Relaxed structures: P63mc InN(0001)A on Fm-3m HfO2(111)

4 cells of InN(0001)A on 4 of HfO2(111), with [1-210] along [10-1]; the film is strained by +0.6% and +0.6% in the plane and −0.5% along its normal. The learned potential PET-MAD placed the film on the substrate, for up to three pairs of terminations. DFT then relaxed up to 6 Å on each side of the interface, with the rest of the substrate held and the rest of the film rigid, and the same atoms of each slab alone.

The interface (28 Hf, 32 In, 32 N and 56 O atoms), relaxed in r2SCAN+rVV10:
148
Lattice="7.1247 0 0 -3.5624 6.1702 0 0 0 56" pbc="T T F"
O 0.002 2.056 7.083
O 3.564 2.056 7.083
O -1.779 5.141 7.083
O 1.783 5.141 7.083
Hf 1.778 3.079 7.882
Hf 5.341 3.079 7.882
Hf -0.003 6.164 7.882
Hf 3.559 6.164 7.882
O 1.782 1.027 8.614
O 5.344 1.027 8.614
O 0.001 4.112 8.614
O 3.563 4.112 8.614
O 1.781 3.083 10.016
O 5.344 3.083 10.016
O 0 6.168 10.016
O 3.562 6.168 10.016
Hf 1.775 1.026 10.758
Hf 5.337 1.026 10.758
Hf -0.006 4.111 10.758
Hf 3.556 4.111 10.758
O 0 2.055 11.486
O 3.562 2.055 11.486
O -1.782 5.14 11.486
O 1.781 5.14 11.486
O 1.781 1.028 12.953
O 5.343 1.028 12.953
O 0 4.114 12.953
O 3.562 4.114 12.953
Hf 0 2.057 13.68
Hf 3.562 2.057 13.68
Hf -1.781 5.142 13.68
Hf 1.781 5.142 13.68
O 0 0 14.407
O 3.562 0 14.407
O -1.781 3.085 14.407
O 1.781 3.085 14.407
O 0 2.057 15.862
O 3.562 2.057 15.862
O -1.781 5.142 15.862
O 1.781 5.142 15.862
Hf 0 0 16.589
Hf 3.562 0 16.589
Hf -1.781 3.085 16.589
Hf 1.781 3.085 16.589
O 1.781 1.028 17.316
O 5.343 1.028 17.316
O 0 4.114 17.316
O 3.562 4.114 17.316
O 0 0 18.77
O 3.562 0 18.77
O -1.781 3.085 18.77
O 1.781 3.085 18.77
Hf 1.781 1.028 19.498
Hf 5.343 1.028 19.498
Hf 0 4.114 19.498
Hf 3.562 4.114 19.498
O 0 2.057 20.225
O 3.562 2.057 20.225
O -1.781 5.142 20.225
O 1.781 5.142 20.225
O 3.551 4.12 21.618
O 1.712 1.068 21.7
O 5.421 1.063 21.723
O 0.009 4.029 21.722
Hf 3.562 2.044 22.434
Hf 0.012 2.05 22.372
Hf -1.77 5.148 22.433
Hf 1.787 5.139 22.428
O 3.554 0.004 22.948
O 1.898 3.125 23.215
O 5.215 3.16 23.212
O 3.587 6.049 23.215
O 0 2.056 24.454
O 1.681 5.2 24.635
O 3.542 1.906 24.748
O -1.661 5.235 24.748
Hf 0.023 0.018 25.315
Hf -1.669 3.02 25.302
Hf 1.778 3.056 25.315
Hf 0.082 6.122 25.564
O 5.521 1.05 26.22
O 0.071 3.949 26.219
N 3.309 4.26 26.326
O 1.469 1.209 26.368
O 4.478 3.585 26.963
In 4.737 1.284 28.484
In -0.524 4.514 28.483
In 1.217 1.355 28.606
In 3.066 4.401 28.738
N -0.604 2.407 29.092
N 2.995 2.338 29.231
N 1.288 5.428 29.244
N -2.308 5.494 29.231
In -0.565 2.384 31.327
In 3.015 2.352 31.425
In 1.251 5.449 31.423
In -2.309 5.47 31.425
N 4.81 1.343 32.041
N 1.207 1.361 32.037
N -0.538 4.42 32.041
N 3.04 4.416 32.049
In 1.24 1.342 34.226
In 4.803 1.342 34.226
In -0.541 4.427 34.226
In 3.021 4.427 34.226
N -0.541 2.37 34.904
N 3.021 2.37 34.904
N -2.322 5.455 34.904
N 1.24 5.455 34.904
In -0.541 2.37 37.074
In 3.021 2.37 37.074
In -2.322 5.455 37.074
In 1.24 5.455 37.074
N 1.24 1.342 37.752
N 4.803 1.342 37.752
N -0.541 4.427 37.752
N 3.022 4.427 37.752
In 1.24 1.342 39.922
In 4.803 1.342 39.922
In -0.541 4.427 39.922
In 3.021 4.427 39.922
N -0.541 2.37 40.6
N 3.021 2.37 40.6
N -2.322 5.455 40.6
N 1.24 5.455 40.6
In -0.541 2.37 42.77
In 3.021 2.37 42.77
In -2.322 5.455 42.77
In 1.24 5.455 42.77
N 1.24 1.342 43.448
N 4.803 1.342 43.448
N -0.541 4.427 43.448
N 3.022 4.427 43.448
In 1.222 1.353 45.615
In 4.824 1.352 45.617
In -0.54 4.403 45.616
In 3.023 4.426 45.598
N -0.539 2.37 46.251
N 3.022 2.387 46.281
N -2.336 5.447 46.28
N 1.256 5.445 46.28
In 3.027 2.135 48.435
In -2.118 5.574 48.434
In 1.047 5.566 48.435
In -0.536 2.37 48.472
N 1.214 1.361 49.035
N 4.841 1.355 49.026
N -0.539 4.391 49.028

The strained slab of P63mc InN(0001)A alone (32 In and 32 N atoms), relaxed in r2SCAN+rVV10:
64
Lattice="7.1247 0 0 -3.5624 6.1702 0 0 0 35.84" pbc="T T F"
N 3.071 0.284 6.99
In 1.451 1.22 8.154
In 4.691 1.22 8.154
In -0.491 4.584 8.154
N -0.491 2.341 8.623
In 3.071 4.398 8.785
N 3.071 2.357 9.091
N -2.286 5.419 9.091
N 1.303 5.419 9.091
In -0.492 2.341 10.946
In 3.071 2.315 11.24
In -2.25 5.439 11.24
In 1.267 5.439 11.24
N 1.245 1.339 11.822
N 4.897 1.339 11.822
N -0.492 4.346 11.822
N 3.071 4.398 11.846
In 1.289 1.312 14.002
In 4.852 1.312 14.002
In -0.492 4.397 14.002
In 3.071 4.397 14.002
N -0.492 2.34 14.68
N 3.071 2.34 14.68
N -2.273 5.426 14.68
N 1.289 5.426 14.68
In -0.492 2.34 16.85
In 3.071 2.34 16.85
In -2.273 5.426 16.85
In 1.29 5.426 16.85
N 1.289 1.312 17.528
N 4.852 1.312 17.528
N -0.492 4.397 17.528
N 3.071 4.397 17.528
In 1.289 1.312 19.698
In 4.852 1.312 19.698
In -0.492 4.397 19.698
In 3.071 4.397 19.698
N -0.492 2.34 20.376
N 3.071 2.34 20.376
N -2.273 5.426 20.376
N 1.289 5.426 20.376
In -0.492 2.34 22.546
In 3.071 2.34 22.546
In -2.273 5.426 22.546
In 1.29 5.426 22.546
N 1.289 1.312 23.224
N 4.852 1.312 23.224
N -0.492 4.397 23.224
N 3.071 4.397 23.224
In 1.271 1.323 25.391
In 4.873 1.322 25.393
In -0.49 4.373 25.392
In 3.073 4.396 25.373
N -0.49 2.34 26.027
N 3.071 2.357 26.057
N -2.287 5.417 26.056
N 1.306 5.415 26.056
In 3.076 2.105 28.211
In -0.487 2.34 28.248
In -2.069 5.544 28.21
In 1.096 5.536 28.211
N 1.263 1.331 28.811
N 4.89 1.325 28.802
N -0.49 4.361 28.804

The interface (28 Hf, 32 In, 32 N and 56 O atoms), relaxed in r2SCAN+rVV10:
148
Lattice="7.1247 0 0 -3.5624 6.1702 0 0 0 57.6" pbc="T T F"
O 0.002 2.056 6.93
O 3.564 2.056 6.93
O -1.779 5.141 6.93
O 1.783 5.141 6.93
Hf 1.778 3.079 7.729
Hf 5.341 3.079 7.729
Hf -0.003 6.164 7.729
Hf 3.559 6.164 7.729
O 1.782 1.027 8.461
O 5.344 1.027 8.461
O 0.001 4.112 8.461
O 3.563 4.112 8.461
O 1.781 3.083 9.863
O 5.344 3.083 9.863
O 0 6.168 9.863
O 3.562 6.168 9.863
Hf 1.775 1.026 10.605
Hf 5.337 1.026 10.605
Hf -0.006 4.111 10.605
Hf 3.556 4.111 10.605
O 0 2.055 11.332
O 3.562 2.055 11.332
O -1.782 5.14 11.332
O 1.781 5.14 11.332
O 1.781 1.028 12.8
O 5.343 1.028 12.8
O 0 4.114 12.8
O 3.562 4.114 12.8
Hf 0 2.057 13.527
Hf 3.562 2.057 13.527
Hf -1.781 5.142 13.527
Hf 1.781 5.142 13.527
O 0 0 14.254
O 3.562 0 14.254
O -1.781 3.085 14.254
O 1.781 3.085 14.254
O 0 2.057 15.709
O 3.562 2.057 15.709
O -1.781 5.142 15.709
O 1.781 5.142 15.709
Hf 0 0 16.436
Hf 3.562 0 16.436
Hf -1.781 3.085 16.436
Hf 1.781 3.085 16.436
O 1.781 1.028 17.163
O 5.343 1.028 17.163
O 0 4.114 17.163
O 3.562 4.114 17.163
O 0 0 18.617
O 3.562 0 18.617
O -1.781 3.085 18.617
O 1.781 3.085 18.617
Hf 1.781 1.028 19.345
Hf 5.343 1.028 19.345
Hf 0 4.114 19.345
Hf 3.562 4.114 19.345
O 0 2.057 20.072
O 3.562 2.057 20.072
O -1.781 5.142 20.072
O 1.781 5.142 20.072
O 5.345 1.028 21.503
O 1.779 0.988 21.563
O -0.034 4.133 21.565
O 3.596 4.135 21.562
Hf -0.013 2.049 22.271
Hf 3.575 2.049 22.271
Hf -1.782 5.142 22.298
Hf 1.782 5.157 22.271
O 1.784 3.084 22.933
O 3.618 0.035 23.048
O 5.341 3.019 23.049
O 7.068 0.032 23.053
O 0.063 2.097 24.434
O 3.498 2.093 24.438
O -1.777 5.141 24.396
O 1.777 5.066 24.435
Hf 1.78 3.085 25.062
Hf 3.588 0.014 25.197
Hf 7.098 0.015 25.203
Hf 5.344 3.055 25.199
O 5.345 1.028 25.744
O 1.779 1 25.91
O -0.024 4.127 25.914
O 3.585 4.129 25.909
In 1.781 0.988 28.117
In -0.032 4.132 28.118
In 3.597 4.134 28.117
N 3.62 0.033 28.293
N 7.064 0.035 28.288
N 5.344 3.019 28.291
N 1.782 3.084 28.407
In 3.617 0.032 30.477
In 7.067 0.033 30.473
In 5.343 3.021 30.476
In 1.781 3.084 30.648
N 1.779 1.005 31.173
N 5.342 1.028 31.238
N -0.02 4.124 31.173
N 3.581 4.125 31.173
In 1.781 1.028 33.366
In 5.343 1.028 33.366
In -0.001 4.113 33.366
In 3.562 4.113 33.366
N 3.562 0 34.044
N 7.124 0 34.044
N 1.781 3.085 34.044
N 5.343 3.085 34.044
In 3.562 0 36.214
In 7.124 0 36.214
In 1.781 3.085 36.214
In 5.343 3.085 36.214
N 1.78 1.028 36.892
N 5.343 1.028 36.892
N -0.001 4.113 36.892
N 3.562 4.113 36.892
In 1.781 1.028 39.063
In 5.343 1.028 39.063
In -0.001 4.113 39.063
In 3.562 4.113 39.063
N 3.562 0 39.74
N 7.124 0 39.74
N 1.781 3.085 39.74
N 5.343 3.085 39.74
In 3.562 0 41.911
In 7.124 0 41.911
In 1.781 3.085 41.911
In 5.343 3.085 41.911
N 1.78 1.028 42.589
N 5.343 1.028 42.589
N -0.001 4.113 42.589
N 3.562 4.113 42.589
In 5.344 1.028 44.747
In 1.782 1.032 44.781
In 0.003 4.111 44.781
In 3.56 4.111 44.78
N 3.572 0.005 45.375
N 7.115 0.005 45.375
N 1.781 3.085 45.388
N 5.343 3.073 45.377
In -1.78 3.097 47.58
In 1.784 3.083 47.629
In -3.548 6.161 47.577
In -0.01 6.161 47.577
N 1.784 1.028 48.011
N 0.004 4.109 48.012
N 3.562 4.111 48.016
N 5.346 1.026 48.245
In 5.347 1.016 50.435

The strained slab of P63mc InN(0001)A alone (32 In and 32 N atoms), relaxed in r2SCAN+rVV10:
64
Lattice="7.1247 0 0 -3.5624 6.1702 0 0 0 35.84" pbc="T T F"
In 1.783 0.974 6.702
In -0.04 4.135 6.702
In 3.608 4.138 6.701
N 3.591 0.012 7.013
N 7.098 0.015 7.012
N 1.784 3.082 7.015
N 5.346 3.054 7.012
In 3.603 0.018 9.179
In 7.089 0.018 9.178
In 5.346 3.037 9.178
In 1.784 3.081 9.298
N 1.784 1.016 9.864
N 5.346 1.025 9.912
N -0.005 4.114 9.864
N 3.572 4.114 9.864
In 1.784 1.024 12.051
In 5.346 1.024 12.051
In 0.002 4.109 12.051
In 3.565 4.109 12.051
N -1.779 3.08 12.729
N 1.784 3.08 12.729
N -3.56 6.165 12.729
N 0.002 6.165 12.729
In -1.779 3.08 14.899
In 1.784 3.08 14.899
In -3.56 6.165 14.899
In 0.002 6.165 14.899
N 1.784 1.024 15.577
N 5.346 1.024 15.577
N 0.002 4.109 15.577
N 3.565 4.109 15.577
In 1.784 1.024 17.747
In 5.346 1.024 17.747
In 0.002 4.109 17.747
In 3.565 4.109 17.747
N -1.779 3.08 18.425
N 1.784 3.08 18.425
N -3.56 6.165 18.425
N 0.002 6.165 18.425
In -1.779 3.08 20.595
In 1.784 3.08 20.595
In -3.56 6.165 20.595
In 0.002 6.165 20.595
N 1.784 1.024 21.273
N 5.346 1.024 21.273
N 0.002 4.109 21.273
N 3.565 4.109 21.273
In 5.347 1.023 23.432
In 1.785 1.027 23.465
In 0.006 4.106 23.465
In 3.563 4.106 23.465
N 3.575 0.001 24.06
N 7.118 0.001 24.06
N 1.784 3.08 24.073
N 5.346 3.068 24.062
In -1.777 3.092 26.264
In 1.787 3.079 26.314
In -3.545 6.156 26.261
In -0.007 6.156 26.261
N 1.787 1.024 26.696
N 0.007 4.105 26.696
N 3.565 4.106 26.701
N 5.349 1.021 26.93
In 5.35 1.012 29.12
